Relaxed point defects in ZnGa2S4 (I-4)

Each is one defect in a periodic cell, named by the atoms that it adds and removes. Nearby atoms may have rearranged, and its site needn't be the most stable one. Unless it was free, the lattice is the bulk crystal's, which may come from another functional.

S in place of one Zn atom (Ga16S33Zn7, charge +4), loosely relaxed in r2SCAN+rVV10:
56
Lattice="-10.551 0 0 0 -10.551 0 -5.2755 -5.2755 10.3454" pbc="T T T"
Ga -7.763 -7.769 0.044
Ga -2.649 -7.882 0.124
Ga -7.881 -2.694 0.103
S -1.327 -1.27 1.174
S -6.595 -6.307 1.269
S -3.952 -9.243 1.364
S -1.223 -6.683 1.369
S -9.193 -4.004 1.369
S -3.812 -3.949 1.357
S -6.643 -1.292 1.353
S -8.594 -9.124 1.88
Ga -5.332 -7.757 2.426
Ga -5.281 -2.667 2.567
Ga -10.451 -2.685 2.69
Ga -10.45 -7.868 2.796
S -7.073 -9.065 3.352
S -3.911 -11.765 3.73
S -9.189 -11.795 3.837
S -11.856 -9.327 3.804
S -3.963 -6.601 3.794
S -11.949 -3.982 3.782
S -6.626 -4.04 3.767
S -9.266 -6.339 3.921
Zn -2.649 -7.972 5.135
Ga -5.28 -5.29 5.1
Zn -7.936 -2.713 5.128
Zn -13.173 -13.157 5.16
Ga -10.564 -10.575 5.213
Zn -8.024 -7.821 5.155
Ga -10.669 -5.189 5.271
Ga -5.024 -10.947 5.451
S -4.044 -9.27 6.544
S -9.283 -9.222 6.523
S -6.485 -6.698 6.465
S -4.109 -3.873 6.471
S -6.584 -12.016 6.586
S -11.803 -11.916 6.569
S -11.953 -6.575 6.575
S -9.294 -3.908 6.605
Ga -7.979 -5.452 7.599
Ga -7.904 -10.546 7.741
Ga -13.265 -5.113 7.713
Ga -13.173 -10.591 7.816
S -6.532 -9.185 8.94
S -11.891 -9.061 8.918
S -9.317 -6.684 8.929
S -6.499 -14.691 9.04
S -11.892 -14.439 9.016
S -14.526 -11.994 9.034
S -9.185 -11.977 8.984
S -14.741 -6.617 9.024
Zn -10.446 -10.438 10.232
Ga -7.991 -7.998 10.173
Zn -5.275 -10.567 10.321
S -5.354 -5.378 10.313
Zn -10.558 -5.277 10.303
